Relaxed structures from a DFT study of these cases:
- (cyclopentadienyl)tris(dimethylamido)hafnium adsorbed on a full inhibitor layer of methanesulfonic acid (bound by MeSO3H + NH2* → CH3SO3* + NH3; 3.4 per nm²) on amorphous Si3N4 with 4.3 NH2 and 4.3 NH per nm²
- the reaction N-H* + HfCp(NMe2)3 → N-Hf(C5H5)(NMe2)2* + HNMe2 (HfCp(NMe2)3 = (cyclopentadienyl)tris(dimethylamido)hafnium) at a full inhibitor layer of methanesulfonic acid (bound by MeSO3H + NH2* → CH3SO3* + NH3; 3.4 per nm²) on amorphous Si3N4 with 4.3 NH2 and 4.3 NH per nm²
- the reaction [CH3O3S]* + HfCp(NMe2)3 → NMe2* + [CH3O3S]Hf(C5H5)(NMe2)2 (HfCp(NMe2)3 = (cyclopentadienyl)tris(dimethylamido)hafnium) at a full inhibitor layer of methanesulfonic acid (bound by MeSO3H + NH2* → CH3SO3* + NH3; 3.4 per nm²) on amorphous Si3N4 with 4.3 NH2 and 4.3 NH per nm²
- (cyclopentadienyl)tris(dimethylamido)hafnium adsorbed on a full inhibitor layer of methanesulfonic acid (bound by MeSO3H + NH2* → CH3SO3* + NH3; 3.4 per nm²), less one molecule per cell, on amorphous Si3N4 with 4.3 NH2 and 4.3 NH per nm²
- the reaction [CH3O3S]* + HfCp(NMe2)3 → NMe2* + [CH3O3S]Hf(C5H5)(NMe2)2 (HfCp(NMe2)3 = (cyclopentadienyl)tris(dimethylamido)hafnium) at a full inhibitor layer of methanesulfonic acid (bound by MeSO3H + NH2* → CH3SO3* + NH3; 3.4 per nm²), less one molecule per cell, on amorphous Si3N4 with 4.3 NH2 and 4.3 NH per nm²
- the reaction N-H* + HfCp(NMe2)3 → N-Hf(C5H5)(NMe2)2* + HNMe2 (HfCp(NMe2)3 = (cyclopentadienyl)tris(dimethylamido)hafnium) at a full inhibitor layer of methanesulfonic acid (bound by MeSO3H + NH2* → CH3SO3* + NH3; 3.4 per nm²), less one molecule per cell, on amorphous Si3N4 with 4.3 NH2 and 4.3 NH per nm²

They can include metastable forms and reference structures, such as a clean host or a free molecule. Learned potentials proposed many of the starting structures, and made any amorphous part.

A slab (C14H54HfN46O9S3Si31), relaxed in r2SCAN+rVV10 with the first 39 atoms held:
158
Lattice="10.7284 0 0 0.5929 10.8538 0 0 0 30" pbc="T T F"
H 2.188 4.547 6
H 5.754 2.33 6.18
H 10.494 4.261 6.169
H 3.997 7.335 6.398
H 6.981 8.052 6.417
H 3.483 2.948 6.589
H 6.258 10.457 6.727
H 5.228 4.859 6.786
Si 1.007 4.577 6.898
H 1.956 8.568 7.009
H 10.335 1.802 7.178
N 3.734 6.919 7.282
Si 5.192 1.868 7.478
N 3.711 2.662 7.536
N 8.811 6.255 7.483
H 2.967 10.382 7.474
N 5.474 0.144 7.553
H 8.732 0.884 7.606
H 11.187 8.916 7.608
N 0.959 6.191 7.706
Si 7.428 7.49 7.714
N 8.138 0.096 7.828
Si 4.791 5.75 7.882
Si 2.231 7.385 7.867
N 10.335 8.554 8.019
N 1.193 3.546 8.275
Si 10.277 6.88 8.401
N 3.258 10.443 8.433
Si 10.619 2.415 8.501
N 6.178 6.616 8.522
Si 6.697 0.455 8.707
N 6.376 2.136 8.839
Si 2.889 3.427 8.774
Si 9.291 9.658 8.783
Si 8.696 4.95 8.914
N 7.897 8.588 8.904
N 9.094 3.269 8.985
N 3.942 4.813 9.137
N 2.371 7.853 9.543
Si 2.255 0.793 9.616
N 0.534 1.131 9.551
Si 3.482 9.262 9.638
Si 7.498 3.028 9.844
N 9.795 5.967 9.784
N 7.276 4.747 9.896
N 3.054 2.267 10.007
N 4.981 8.63 9.994
Si 6.629 8.935 10.016
Si 6.415 6.2 10.213
N 7.102 10.536 10.346
N 9.645 10.51 10.307
Si 3.938 5.082 10.829
N 3.415 10.562 10.812
Si 10.521 0.259 10.886
Si 1.99 7.075 11.105
N 6.985 7.625 11.122
N 5.016 6.278 11.243
N 2.327 5.344 11.325
Si 10.056 5.753 11.44
N 7.796 2.463 11.456
Si 8.428 10.319 11.507
Si 3.656 2.436 11.626
N 4.637 3.774 11.594
Si 4.761 7.949 11.631
N 0.967 9.688 11.622
N 0.401 7.054 11.727
N 10.54 4.115 11.789
N 3.069 8.011 12.123
N 4.736 1.251 12.224
N 10.473 1.365 12.245
Si 9.426 2.785 12.271
Si 1.443 4.23 12.343
N 8.993 8.838 12.337
Si 4.355 10.707 12.281
Si 10.669 8.558 12.428
Si 6.448 1.755 12.546
H 5.149 3.946 12.46
N 8.75 6.025 12.516
Si 7.965 7.501 12.49
N 2.213 2.699 12.611
N 5.206 9.272 12.674
Si 2.147 9.35 12.846
N 7.278 0.293 12.881
H 6.084 9.425 13.149
Si 1.245 1.376 13.199
H 8.505 5.274 13.161
N 2.906 10.84 13.321
H 7.753 0.155 13.766
N 6.202 2.901 13.771
N 9.043 3.304 13.861
O 1.269 4.937 13.872
O 7.069 7.618 13.904
N 0.902 8.732 13.873
H 3.572 6.523 13.974
H 6.912 3.556 14.066
H 4.165 4.837 14.249
H 9.811 3.731 14.366
H 5.579 2.654 14.531
H 8.563 2.681 14.497
H 1.04 7.982 14.544
C 3.663 5.701 14.685
O 0.766 1.742 14.758
O 9.416 0.435 15.093
H 9.597 6.787 15.085
S 2.055 5.22 15.21
O 7.112 5.552 15.207
H 5.108 10.175 15.226
S 7.259 6.973 15.338
H 4.196 6.022 15.58
H 9.097 8.426 15.632
C 4.913 0.187 15.733
C 8.934 7.353 15.738
S 10.449 1.154 15.791
H 3.174 1.597 15.795
O 1.39 6.357 15.789
H 1.661 10.124 15.948
C 4.202 1.378 16.04
O 2.156 4.017 15.973
H 7.614 10.445 16.147
C 6.237 0.331 16.207
O 6.382 7.693 16.206
H 3.937 8.799 16.269
O 10.064 2.238 16.64
C 0.703 0 16.667
C 5.089 2.246 16.721
C 6.347 1.6 16.822
H 9.086 7.036 16.769
H 4.843 3.226 17.102
H 1.523 0.508 17.17
H 2.489 8.432 17.235
H 7.24 2.007 17.274
C 3.58 8.567 17.272
H 0.64 10.376 17.394
H 4.002 7.589 17.549
H 2.712 2.534 18.249
N 3.954 9.59 18.225
Hf 4.752 0.242 18.269
H 7.89 8.386 18.929
H 8.881 10.684 19.081
H 6.151 8.198 19.197
C 3.009 2.579 19.299
N 6.83 10.176 19.308
H 2.198 9.338 19.392
H 3.38 3.601 19.488
C 7.032 8.759 19.511
C 3.295 9.316 19.496
H 7.227 1.16 19.585
N 4.001 1.573 19.625
C 7.404 0.086 19.691
H 2.099 2.451 19.904
H 3.559 8.315 19.872
H 3.575 10.049 20.254
H 7.236 8.532 20.567
H 8.264 10.761 20.743
C 4.363 1.649 21.025
H 5.107 0.892 21.274
H 4.775 2.636 21.285
H 3.487 1.491 21.673

A slab (C14H54HfN46O9S3Si31), relaxed in r2SCAN+rVV10 with the first 39 atoms held:
158
Lattice="10.7284 0 0 0.5929 10.8538 0 0 0 30" pbc="T T F"
H 2.188 4.547 6
H 5.754 2.33 6.18
H 10.494 4.261 6.169
H 3.997 7.335 6.398
H 6.981 8.052 6.418
H 3.483 2.948 6.589
H 6.258 10.457 6.727
H 5.228 4.859 6.786
Si 1.007 4.577 6.898
H 1.956 8.568 7.009
H 10.335 1.802 7.178
N 3.734 6.919 7.282
Si 5.192 1.868 7.478
N 3.711 2.662 7.536
N 8.811 6.255 7.483
H 2.967 10.382 7.474
N 5.474 0.144 7.553
H 8.732 0.884 7.606
H 11.187 8.916 7.608
N 0.959 6.191 7.706
Si 7.428 7.49 7.714
N 8.138 0.096 7.828
Si 4.791 5.75 7.882
Si 2.231 7.385 7.867
N 10.335 8.554 8.019
N 1.193 3.546 8.275
Si 10.277 6.88 8.401
N 3.258 10.443 8.433
Si 10.619 2.415 8.501
N 6.178 6.616 8.522
Si 6.697 0.455 8.707
N 6.376 2.136 8.839
Si 2.889 3.427 8.774
Si 9.291 9.658 8.783
Si 8.696 4.95 8.914
N 7.897 8.588 8.904
N 9.094 3.269 8.985
N 3.942 4.813 9.137
N 2.371 7.853 9.543
Si 2.26 0.793 9.616
N 0.537 1.138 9.556
Si 3.484 9.26 9.64
Si 7.497 3.031 9.846
N 9.798 5.965 9.784
N 7.276 4.747 9.894
N 3.062 2.268 10.007
N 4.979 8.626 10.003
Si 6.626 8.929 10.02
Si 6.412 6.2 10.213
N 7.098 10.533 10.344
N 9.641 10.519 10.305
Si 3.936 5.083 10.832
N 3.419 10.564 10.812
Si 10.519 0.264 10.883
Si 1.987 7.075 11.102
N 6.996 7.616 11.117
N 5.012 6.28 11.236
N 2.314 5.341 11.3
Si 10.055 5.754 11.439
N 7.796 2.474 11.464
Si 8.423 10.32 11.503
Si 3.667 2.438 11.624
N 4.643 3.78 11.608
Si 4.742 7.939 11.644
N 0.966 9.691 11.605
N 0.4 7.055 11.735
N 10.539 4.114 11.792
N 3.057 8.016 12.116
N 4.738 1.251 12.231
N 10.474 1.363 12.254
Si 9.425 2.786 12.277
Si 1.446 4.23 12.32
N 8.987 8.84 12.334
Si 4.363 10.703 12.276
Si 10.664 8.568 12.418
H 5.039 4.013 12.518
N 8.752 6.022 12.516
Si 7.963 7.497 12.489
Si 6.45 1.765 12.554
N 2.216 2.699 12.603
N 5.21 9.268 12.669
Si 2.144 9.351 12.832
N 7.284 0.3 12.873
Si 1.256 1.372 13.181
H 8.499 5.266 13.153
H 6.083 9.41 13.155
N 2.91 10.837 13.316
H 7.735 0.143 13.765
N 6.219 2.859 13.818
N 9.051 3.306 13.866
O 1.275 4.905 13.886
O 7.088 7.607 13.925
N 0.885 8.765 13.864
H 6.848 3.6 14.085
O 3.636 5.528 14.208
H 9.818 3.735 14.368
H 5.547 2.644 14.541
H 8.54 2.702 14.496
H 1.056 8.007 14.518
O 0.831 1.751 14.77
S 2.381 5.405 14.891
H 9.643 6.709 14.989
O 9.437 0.541 15.186
O 7.163 5.502 15.18
H 5.321 9.846 15.248
S 7.316 6.92 15.332
H 2.894 3.223 15.541
O 1.823 6.544 15.569
H 9.195 8.341 15.593
C 9.014 7.269 15.681
C 5.709 10.723 15.742
S 10.556 1.16 15.838
H 1.649 10.035 15.849
H 3.307 1.132 15.971
H 7.868 10.244 15.991
C 6.458 0.08 16.13
C 4.365 1.002 16.143
C 2.479 4.089 16.051
O 6.489 7.625 16.259
H 1.489 3.877 16.449
H 4.082 8.58 16.513
C 1.363 10.754 16.615
H 9.192 6.932 16.701
C 6.542 1.337 16.77
C 5.246 1.906 16.787
O 10.309 2.231 16.759
H 3.151 4.438 16.835
H 1.637 0.319 17.123
H 7.435 1.791 17.174
H 4.989 2.86 17.221
H 0.693 10.286 17.337
H 2.549 8.446 17.397
C 3.643 8.45 17.501
H 3.926 7.443 17.845
H 9.201 9.124 18.25
Hf 5.714 10.709 18.284
H 8.287 0.012 18.397
N 4.084 9.471 18.433
H 3.022 1.823 18.872
C 8.699 9.895 18.861
H 7.535 7.523 19.044
N 7.286 9.625 18.999
H 2.246 9.479 19.49
C 7.082 8.335 19.634
C 3.648 2.047 19.743
H 3.974 3.098 19.659
H 6.019 8.115 19.734
C 3.326 9.352 19.669
N 4.765 1.131 19.832
H 9.202 9.897 19.84
H 3.453 8.355 20.12
H 3.646 10.096 20.398
H 3 1.979 20.629
H 7.537 8.307 20.635
H 6.408 0.697 21.05
C 5.578 1.402 20.996
H 5.993 2.422 20.976
H 4.992 1.313 21.923

A slab (C14H54HfN46O9S3Si31), relaxed in r2SCAN+rVV10 with the first 39 atoms held:
158
Lattice="10.7284 0 0 0.5929 10.8538 0 0 0 30" pbc="T T F"
H 2.188 4.547 6
H 5.754 2.33 6.18
H 10.494 4.261 6.169
H 3.997 7.335 6.398
H 6.981 8.052 6.418
H 3.483 2.948 6.589
H 6.258 10.457 6.727
H 5.228 4.859 6.786
Si 1.007 4.577 6.898
H 1.956 8.568 7.009
H 10.335 1.802 7.178
N 3.734 6.919 7.282
Si 5.192 1.868 7.478
N 3.711 2.662 7.536
N 8.811 6.255 7.483
H 2.967 10.382 7.474
N 5.474 0.144 7.553
H 8.732 0.884 7.606
H 11.187 8.916 7.608
N 0.959 6.191 7.706
Si 7.428 7.49 7.714
N 8.138 0.096 7.828
Si 4.791 5.75 7.882
Si 2.231 7.385 7.867
N 10.335 8.554 8.019
N 1.193 3.546 8.275
Si 10.277 6.88 8.401
N 3.258 10.443 8.433
Si 10.619 2.415 8.501
N 6.178 6.616 8.522
Si 6.697 0.455 8.707
N 6.376 2.136 8.839
Si 2.889 3.427 8.774
Si 9.291 9.658 8.783
Si 8.696 4.95 8.914
N 7.897 8.588 8.904
N 9.094 3.269 8.985
N 3.942 4.813 9.137
N 2.371 7.853 9.543
Si 2.261 0.794 9.618
N 0.538 1.135 9.554
Si 3.487 9.26 9.636
Si 7.499 3.03 9.84
N 9.801 5.959 9.784
N 7.274 4.742 9.89
N 3.059 2.269 10.011
N 4.981 8.63 10.019
Si 6.635 8.923 10.036
Si 6.419 6.196 10.21
N 7.101 10.533 10.345
N 9.639 10.515 10.311
Si 3.933 5.087 10.83
N 3.429 10.562 10.812
Si 10.518 0.262 10.881
Si 1.969 7.069 11.098
N 7.039 7.588 11.089
N 5.015 6.283 11.234
N 2.307 5.34 11.295
Si 10.046 5.752 11.443
N 7.803 2.473 11.455
Si 8.419 10.33 11.515
Si 3.668 2.443 11.628
N 4.638 3.787 11.605
Si 4.705 7.931 11.636
N 0.969 9.689 11.599
N 0.385 7.059 11.733
N 10.535 4.113 11.803
N 3.037 7.997 12.124
N 4.745 1.262 12.236
N 10.489 1.359 12.253
Si 9.429 2.774 12.278
Si 1.444 4.23 12.323
Si 4.39 10.703 12.266
Si 10.656 8.575 12.418
N 8.976 8.849 12.357
H 5.059 4.012 12.506
N 8.752 6.024 12.531
Si 7.955 7.499 12.488
Si 6.463 1.781 12.555
N 2.22 2.702 12.615
N 5.265 9.266 12.608
Si 2.145 9.352 12.823
N 7.342 0.353 12.877
Si 1.267 1.364 13.185
H 8.492 5.266 13.162
N 2.931 10.827 13.313
H 5.73 9.185 13.5
H 7.602 0.045 13.802
N 6.211 2.901 13.793
N 9.051 3.273 13.875
O 1.283 4.926 13.885
O 7.07 7.587 13.929
N 0.884 8.774 13.86
H 6.883 3.589 14.098
O 3.65 5.524 14.21
H 9.812 3.716 14.374
H 8.578 2.632 14.497
H 5.512 2.708 14.495
H 1.055 8.015 14.513
O 0.839 1.72 14.781
S 2.392 5.417 14.889
H 9.669 6.718 14.949
O 9.443 0.525 15.236
O 7.205 5.498 15.213
S 7.348 6.918 15.337
H 2.873 3.231 15.536
H 9.223 8.362 15.52
H 5.087 9.809 15.464
O 1.851 6.565 15.566
C 9.051 7.291 15.64
H 1.666 9.976 15.812
C 5.567 10.699 15.841
S 10.59 1.115 15.864
C 2.471 4.101 16.049
H 7.7 10.096 16.033
C 6.346 -0.001 16.143
H 3.262 1.24 16.053
C 4.317 1.053 16.183
O 6.538 7.629 16.277
H 1.477 3.896 16.445
C 1.4 10.682 16.596
C 6.539 1.294 16.674
C 5.284 1.944 16.709
H 9.252 6.98 16.664
O 10.381 2.168 16.816
H 3.147 4.435 16.836
H 7.479 1.721 16.993
H 1.684 0.227 17.105
H 5.11 2.947 17.07
H 4.433 8.368 17.1
H 0.733 10.207 17.316
H 2.719 8.488 17.543
C 3.746 8.496 17.936
H 8.27 0.008 18.286
H 9.068 9.096 18.288
Hf 5.086 0.024 18.371
H 3.846 7.601 18.572
H 3.143 2.22 18.747
N 4.033 9.702 18.692
C 8.655 9.952 18.852
N 7.241 9.787 19.101
H 7.368 7.683 19.307
H 2.058 9.872 19.445
H 4.167 3.449 19.52
C 3.755 2.431 19.632
N 4.792 1.436 19.802
C 3.102 9.833 19.796
H 9.223 10.012 19.793
C 7.005 8.567 19.854
H 5.939 8.429 20.044
H 3.306 10.735 20.373
H 3.072 2.452 20.495
H 3.167 8.97 20.478
H 7.525 8.591 20.824
C 5.577 1.689 20.991
H 6.069 2.674 20.954
H 6.348 0.927 21.103
H 4.947 1.678 21.894

A slab (C3H31N43O9S3Si31), relaxed in r2SCAN+rVV10 with the first 39 atoms held:
120
Lattice="10.7284 0 0 0.5929 10.8538 0 0 0 25" pbc="T T F"
H 2.188 4.547 6
H 5.754 2.33 6.18
H 10.494 4.261 6.169
H 3.997 7.335 6.398
H 6.981 8.052 6.418
H 3.483 2.948 6.589
H 6.258 10.457 6.727
H 5.228 4.859 6.786
Si 1.007 4.577 6.898
H 1.956 8.568 7.009
H 10.335 1.802 7.179
N 3.734 6.919 7.282
Si 5.192 1.868 7.478
N 3.711 2.662 7.536
N 8.811 6.255 7.483
H 2.967 10.382 7.474
N 5.474 0.144 7.553
H 8.732 0.884 7.606
H 11.187 8.916 7.608
N 0.959 6.191 7.706
Si 7.428 7.49 7.714
N 8.138 0.096 7.828
Si 4.791 5.75 7.882
Si 2.231 7.385 7.867
N 10.335 8.554 8.019
N 1.193 3.546 8.275
Si 10.277 6.88 8.401
N 3.258 10.443 8.433
Si 10.619 2.415 8.501
N 6.178 6.616 8.522
Si 6.697 0.455 8.707
N 6.376 2.136 8.839
Si 2.889 3.427 8.774
Si 9.291 9.658 8.783
Si 8.696 4.95 8.914
N 7.897 8.588 8.904
N 9.094 3.269 8.985
N 3.942 4.813 9.137
N 2.371 7.853 9.543
Si 2.26 0.795 9.615
N 0.538 1.135 9.555
Si 3.485 9.261 9.637
Si 7.497 3.03 9.845
N 9.801 5.958 9.787
N 7.274 4.742 9.89
N 3.07 2.265 10.003
N 4.98 8.637 10.03
Si 6.638 8.92 10.037
Si 6.421 6.198 10.209
N 7.1 10.532 10.35
N 9.637 10.511 10.313
Si 3.934 5.091 10.828
N 3.424 10.565 10.81
Si 10.516 0.261 10.884
Si 1.965 7.069 11.099
N 7.051 7.582 11.077
N 5.014 6.288 11.233
N 2.306 5.338 11.288
N 7.794 2.48 11.465
Si 10.04 5.755 11.451
Si 8.418 10.326 11.52
Si 3.674 2.443 11.619
N 4.652 3.787 11.602
Si 4.695 7.934 11.64
N 0.961 9.69 11.613
N 11.11 7.06 11.735
N 10.533 4.118 11.817
N 3.029 7.992 12.131
N 4.744 1.261 12.241
N 10.485 1.362 12.25
Si 9.424 2.778 12.287
Si 1.448 4.23 12.321
Si 4.383 10.701 12.262
Si 10.649 8.57 12.431
N 8.969 8.85 12.37
H 5.025 4.056 12.508
N 8.753 6.031 12.547
Si 7.944 7.499 12.491
Si 6.46 1.778 12.571
N 2.224 2.699 12.59
N 5.261 9.266 12.618
Si 2.138 9.349 12.835
N 7.348 0.355 12.884
Si 1.269 1.37 13.17
H 8.499 5.281 13.188
N 2.929 10.829 13.314
H 5.545 9.13 13.58
H 7.652 0.061 13.8
N 6.221 2.815 13.89
N 9.034 3.273 13.88
O 1.332 4.913 13.888
O 6.999 7.577 13.882
N 0.881 8.765 13.872
O 3.739 5.385 14.121
H 6.809 3.591 14.155
H 5.345 2.808 14.385
H 9.787 3.72 14.387
H 8.55 2.64 14.502
H 1.06 8.004 14.52
O 0.85 1.783 14.743
S 2.5 5.364 14.847
O 7.153 5.517 15.201
H 9.503 6.973 15.165
O 9.506 0.555 15.331
S 7.153 6.946 15.322
H 2.855 3.15 15.522
O 2.048 6.553 15.511
H 8.844 8.555 15.709
C 8.771 7.472 15.8
H 1.741 10.046 15.848
S 10.664 1.192 15.887
C 2.561 4.065 16.031
O 6.176 7.593 16.137
H 1.583 3.945 16.493
C 1.576 10.821 16.594
O 10.487 2.269 16.814
H 3.31 4.366 16.762
H 8.904 7.161 16.836
H 1.914 0.438 16.901
H 1.044 10.42 17.456

A slab (C14H54HfN46O9S3Si31), relaxed in r2SCAN+rVV10 with the first 39 atoms held:
158
Lattice="10.7284 0 0 0.5929 10.8538 0 0 0 30" pbc="T T F"
H 2.188 4.547 6
H 5.754 2.33 6.18
H 10.494 4.261 6.169
H 3.997 7.335 6.398
H 6.981 8.052 6.417
H 3.483 2.948 6.589
H 6.258 10.457 6.727
H 5.228 4.859 6.786
Si 1.007 4.577 6.898
H 1.956 8.568 7.009
H 10.335 1.802 7.178
N 3.734 6.919 7.282
Si 5.192 1.868 7.478
N 3.711 2.662 7.536
N 8.811 6.255 7.483
H 2.967 10.382 7.474
N 5.474 0.144 7.553
H 8.732 0.884 7.606
H 11.187 8.916 7.608
N 0.959 6.191 7.706
Si 7.428 7.49 7.714
N 8.138 0.096 7.828
Si 4.791 5.75 7.882
Si 2.231 7.385 7.867
N 10.335 8.554 8.019
N 1.193 3.546 8.275
Si 10.277 6.88 8.401
N 3.258 10.443 8.433
Si 10.619 2.415 8.501
N 6.178 6.616 8.522
Si 6.697 0.455 8.707
N 6.376 2.136 8.839
Si 2.889 3.427 8.774
Si 9.291 9.658 8.783
Si 8.696 4.95 8.914
N 7.897 8.588 8.904
N 9.094 3.269 8.985
N 3.942 4.813 9.137
N 2.371 7.853 9.543
Si 2.278 0.806 9.619
N 0.554 1.155 9.561
Si 3.477 9.263 9.641
N 9.803 5.963 9.773
Si 7.483 3.026 9.881
N 7.275 4.746 9.897
N 3.088 2.283 10.025
N 4.971 8.626 9.983
Si 6.616 8.926 10.003
Si 6.409 6.196 10.21
N 7.082 10.528 10.339
N 9.634 10.556 10.288
Si 3.946 5.067 10.833
N 3.432 10.575 10.811
Si 10.512 0.289 10.873
Si 2.01 7.07 11.095
N 6.969 7.618 11.106
N 5.003 6.28 11.224
N 2.337 5.34 11.319
Si 10.082 5.757 11.421
N 7.76 2.499 11.526
Si 8.411 10.325 11.467
Si 4.752 7.945 11.624
N 0.967 9.709 11.574
Si 3.674 2.44 11.665
N 4.65 3.796 11.698
N 0.421 7.06 11.704
N 10.568 4.118 11.765
N 3.064 8.031 12.099
N 4.745 1.252 12.271
N 10.438 1.374 12.255
Si 9.409 2.827 12.267
Si 1.453 4.232 12.332
N 8.989 8.832 12.253
Si 4.358 10.707 12.282
Si 7.975 7.493 12.448
Si 10.659 8.57 12.355
N 8.78 6.034 12.479
N 2.195 2.687 12.606
H 4.907 4.145 12.62
N 5.212 9.272 12.655
Si 6.45 1.729 12.757
Si 2.134 9.352 12.811
N 7.31 0.241 12.898
H 8.497 5.231 13.047
H 6.107 9.402 13.099
Si 1.226 1.365 13.173
N 2.889 10.835 13.312
H 8.023 0.257 13.626
N 9.009 3.424 13.806
N 0.84 8.774 13.825
O 1.301 4.952 13.882
O 7.131 7.64 13.896
O 6.555 5.299 14.178
N 6.387 2.351 14.341
H 8.201 3.007 14.272
H 6.068 3.321 14.375
H 9.777 3.609 14.437
H 1.044 7.976 14.418
O 0.72 1.698 14.748
O 3.59 4.581 14.701
H 7.014 10.598 14.653
S 2.424 5.389 14.908
S 6.861 6.474 14.945
O 2.578 6.813 14.871
H 3.823 1.858 15.018
H 9.049 5.634 15.156
H 8.558 9.29 15.34
H 4.785 10.593 15.297
O 9.171 0.982 15.417
H 5.417 8.951 15.379
C 8.452 6.342 15.725
H 8.912 7.326 15.715
H 1.01 9.878 15.667
N 6.856 10.501 15.656
C 5.49 9.944 15.806
S 10.502 1.252 15.909
O 5.903 6.973 15.874
C 3.396 1.863 16.023
H 2.785 0.962 16.131
H 2.729 2.721 16.083
H 8.315 3.572 16.116
C 7.905 9.583 16.163
H 5.721 4.413 16.321
C 1.61 5.013 16.425
H 1.27 3.981 16.455
H 0.763 5.692 16.516
C 1.018 10.587 16.497
Hf 6.356 1.789 16.554
H 7.436 8.703 16.595
H 8.29 5.987 16.74
O 10.652 2.268 16.907
H 5.232 9.896 16.862
H 8.502 10.071 16.925
H 2.014 10.749 16.898
N 4.419 1.93 17.035
C 7.751 3.689 17.031
C 6.424 4.241 17.126
H 2.335 5.211 17.214
H 11.061 10.277 17.286
N 6.89 0.838 18.312
H 8.941 1.319 18.307
C 3.868 2.274 18.326
H 3.383 3.26 18.294
C 8.355 3.847 18.312
C 6.233 4.649 18.449
H 3.102 1.548 18.642
H 9.357 3.539 18.565
H 4.987 0.016 18.716
H 5.323 5.077 18.846
C 8.218 0.745 18.88
H 9.153 10.548 18.936
H 6.93 9.752 18.976
H 4.648 2.312 19.084
C 6.611 10.805 19.06
C 7.424 4.421 19.169
H 8.236 1.133 19.909
H 6.033 0.201 20.131
H 7.572 4.62 20.222

A slab (C12H47HfN45O9S3Si31), relaxed in r2SCAN+rVV10 with the first 39 atoms held:
148
Lattice="10.7284 0 0 0.5929 10.8538 0 0 0 30" pbc="T T F"
H 2.188 4.547 6
H 5.754 2.33 6.18
H 10.494 4.261 6.169
H 3.997 7.335 6.398
H 6.981 8.052 6.417
H 3.483 2.948 6.589
H 6.258 10.457 6.727
H 5.228 4.859 6.786
Si 1.007 4.577 6.898
H 1.956 8.568 7.009
H 10.335 1.802 7.178
N 3.734 6.919 7.282
Si 5.192 1.868 7.478
N 3.711 2.662 7.536
N 8.811 6.255 7.483
H 2.967 10.382 7.474
N 5.474 0.144 7.553
H 8.732 0.884 7.606
H 11.187 8.916 7.608
N 0.959 6.191 7.706
Si 7.428 7.49 7.714
N 8.138 0.096 7.828
Si 4.791 5.75 7.882
Si 2.231 7.385 7.867
N 10.335 8.554 8.019
N 1.193 3.546 8.275
Si 10.277 6.88 8.401
N 3.258 10.443 8.433
Si 10.619 2.415 8.501
N 6.178 6.616 8.522
Si 6.697 0.455 8.707
N 6.376 2.136 8.839
Si 2.889 3.427 8.774
Si 9.291 9.658 8.783
Si 8.696 4.95 8.914
N 7.897 8.588 8.904
N 9.094 3.269 8.985
N 3.942 4.813 9.137
N 2.371 7.853 9.543
Si 2.276 0.802 9.614
N 0.554 1.149 9.552
Si 3.481 9.26 9.637
N 9.794 5.97 9.78
Si 7.482 3.028 9.883
N 7.276 4.748 9.9
N 3.088 2.278 10.016
N 4.974 8.623 9.992
Si 6.618 8.93 10.006
Si 6.411 6.2 10.212
N 7.084 10.532 10.333
N 9.631 10.566 10.286
Si 3.945 5.073 10.833
N 3.436 10.57 10.801
Si 10.513 0.286 10.869
Si 2.002 7.068 11.095
N 6.977 7.622 11.111
N 5.008 6.281 11.231
N 2.326 5.336 11.3
Si 10.065 5.764 11.432
N 7.752 2.505 11.539
Si 8.411 10.337 11.473
Si 3.68 2.442 11.646
Si 4.75 7.945 11.637
N 0.966 9.705 11.573
N 4.657 3.796 11.684
N 0.416 7.057 11.712
N 10.547 4.123 11.773
N 3.061 8.017 12.108
N 10.454 1.387 12.234
N 4.741 1.254 12.257
Si 9.407 2.821 12.285
Si 1.445 4.231 12.311
N 9.006 8.848 12.253
Si 4.358 10.706 12.269
Si 10.67 8.572 12.374
N 8.771 6.051 12.512
Si 7.986 7.522 12.45
N 2.213 2.701 12.595
H 4.868 4.142 12.618
Si 6.443 1.729 12.734
N 5.202 9.275 12.672
Si 2.137 9.352 12.805
N 7.264 0.235 12.887
Si 1.239 1.376 13.143
H 8.499 5.271 13.116
H 6.089 9.426 13.127
N 2.884 10.841 13.278
H 7.864 0.129 13.698
N 9.047 3.398 13.85
N 0.875 8.758 13.83
O 1.28 4.902 13.881
O 7.15 7.756 13.897
O 3.672 5.368 14.226
N 6.344 2.436 14.299
H 6.294 3.456 14.274
H 8.318 2.938 14.384
H 9.832 3.666 14.427
O 6.755 5.449 14.531
H 1.047 7.98 14.46
O 0.791 1.744 14.729
H 4.319 0.78 14.873
S 2.4 5.35 14.891
O 9.386 0.541 14.959
S 6.936 6.762 15.085
H 9.25 6.347 15.277
H 6.768 10.664 15.251
O 1.919 6.542 15.533
H 8.22 9.752 15.506
H 2.748 1.002 15.568
H 2.822 3.163 15.638
S 10.459 1.114 15.71
H 1.556 9.981 15.741
C 3.74 0.604 15.785
C 8.507 6.849 15.898
O 5.923 7.31 15.928
H 4.235 10.369 15.918
H 8.763 7.897 16.033
C 7.384 10.214 16.049
C 2.397 4.059 16.085
H 8.134 4.261 16.346
Hf 6.189 1.972 16.434
H 1.38 3.883 16.431
H 5.519 4.97 16.541
H 6.765 9.439 16.515
C 1.183 10.66 16.505
O 10.195 2.155 16.662
N 4.342 1.271 16.915
H 3.03 4.411 16.898
H 8.404 6.358 16.863
N 7.254 0.352 16.988
H 1.379 0.214 17.125
C 7.435 3.948 17.103
H 11.164 10.157 17.115
C 6.058 4.297 17.188
H 9.263 9.897 17.821
C 3.567 1.099 18.113
H 2.615 1.66 18.082
C 7.712 3.018 18.127
C 8.468 10.595 18.126
H 3.313 0.039 18.273
H 8.666 2.546 18.283
C 5.506 3.579 18.269
H 4.475 3.612 18.581
H 7.751 10.001 18.716
H 8.323 0.486 18.783
C 6.518 2.78 18.84
H 4.114 1.431 18.994
H 6.398 2.091 19.663
